Relaxed structures: GaAs/In0.1875Al0.0625Ga0.75As on GaAs(001)

Each layer is strained to the substrate's lattice, and an alloy is one quasirandom cell.

A superlattice of the two layers (AlAs48Ga42In5), relaxed in r2SCAN:
96
Lattice="7.9917 0 0 0 7.9917 0 0 0 34.3877" pbc="T T T"
Ga 0.019 0.02 0.686
Ga 3.977 0.024 0.688
Ga 0.019 3.974 0.687
Ga 3.977 3.977 0.731
As 1.997 0.026 2.122
As 5.995 0.004 2.082
As 1.988 3.972 2.137
As 6.003 3.993 2.096
Ga 5.997 1.995 3.51
Ga 1.995 5.997 3.511
Ga 5.996 5.997 3.503
Ga 1.996 1.996 3.557
As 4.007 1.997 4.938
As 7.981 1.995 4.943
As 3.998 5.994 4.921
As 7.989 5.996 4.925
Ga 4 3.999 6.343
Ga 7.988 3.999 6.344
Ga 3.999 7.988 6.343
Ga 7.988 7.988 6.344
As 1.998 3.996 7.753
As 5.994 3.998 7.758
As 1.996 7.99 7.75
As 5.995 7.989 7.755
Ga 1.996 1.995 9.165
Ga 5.996 1.995 9.166
Ga 1.996 5.996 9.165
Ga 5.996 5.996 9.165
As 3.997 1.989 10.572
As 7.991 1.997 10.584
As 3.998 6.002 10.568
As 7.99 5.994 10.58
Ga 3.999 3.999 11.96
Ga 7.988 3.999 11.996
Ga 3.999 7.988 11.996
Ga 7.989 7.988 11.997
As 2.019 4.005 13.375
As 5.972 3.998 13.393
As 1.998 7.981 13.405
As 5.995 7.988 13.422
Ga 2.014 2.01 14.777
Ga 5.978 2.01 14.82
Ga 2.014 5.979 14.82
Ga 5.977 5.98 14.83
As 3.971 1.988 16.235
As 0.024 2.082 16.163
As 0.004 5.906 16.203
As 3.991 6.005 16.275
In 0.028 0.016 17.706
Ga 3.971 0.019 17.701
Ga 0.03 3.975 17.684
Ga 3.98 3.978 17.652
As 5.981 3.908 19.034
As 2.028 3.993 19.133
As 5.898 0.099 19.161
As 2.095 7.989 19.26
Ga 2.036 2.033 20.616
Ga 5.95 2.043 20.6
Ga 2.049 5.955 20.619
In 5.963 5.961 20.604
As 7.984 2.097 21.966
As 3.997 2.018 22.094
As 0.099 5.896 22.055
As 3.917 5.99 22.178
In 0.01 0.023 23.525
Al 0.014 3.977 23.522
Ga 3.983 3.985 23.544
Ga 3.979 0.023 23.553
As 5.985 3.994 24.937
As 2.006 3.98 24.957
As 2.082 0.009 25.07
As 5.904 0.001 25.05
Ga 2.031 2.032 26.414
Ga 5.953 2.034 26.414
Ga 2.033 5.954 26.414
Ga 5.955 5.956 26.414
As 0.008 2.085 27.751
As 0 5.902 27.772
As 3.978 2.019 27.872
As 3.993 5.974 27.893
In 0.02 0.01 29.28
Ga 3.974 0.015 29.288
Ga 0.02 3.979 29.269
Ga 3.982 3.983 29.317
As 5.899 0.094 30.748
As 6.008 3.909 30.667
As 1.99 3.995 30.753
As 2.088 7.985 30.834
Ga 2.011 2.013 32.209
Ga 5.977 2.022 32.206
Ga 2.016 5.972 32.219
In 5.981 5.975 32.215
As -0.001 1.998 33.616
As 3.994 2.025 33.648
As 0.094 5.993 33.708
As 3.905 5.975 33.742
